Relaxed crystal structures

Ti2PtGa (P4/mmm), relaxed in r2SCAN:
{"group": "P4/mmm", "cell": {"a": 3.957, "c": 3.966}, "sites": [["Ti", "2e", 0, 0.5, 0.5], ["Pt", "1a", 0, 0, 0], ["Ga", "1c", 0.5, 0.5, 0]]}

Ti2PtGa (I4/mmm), relaxed in r2SCAN:
{"group": "I4/mmm", "cell": {"a": 3.98, "c": 7.875}, "sites": [["Ti", "4d", 0, 0.5, 0.25], ["Pt", "2a", 0, 0, 0], ["Ga", "2b", 0, 0, 0.5]]}
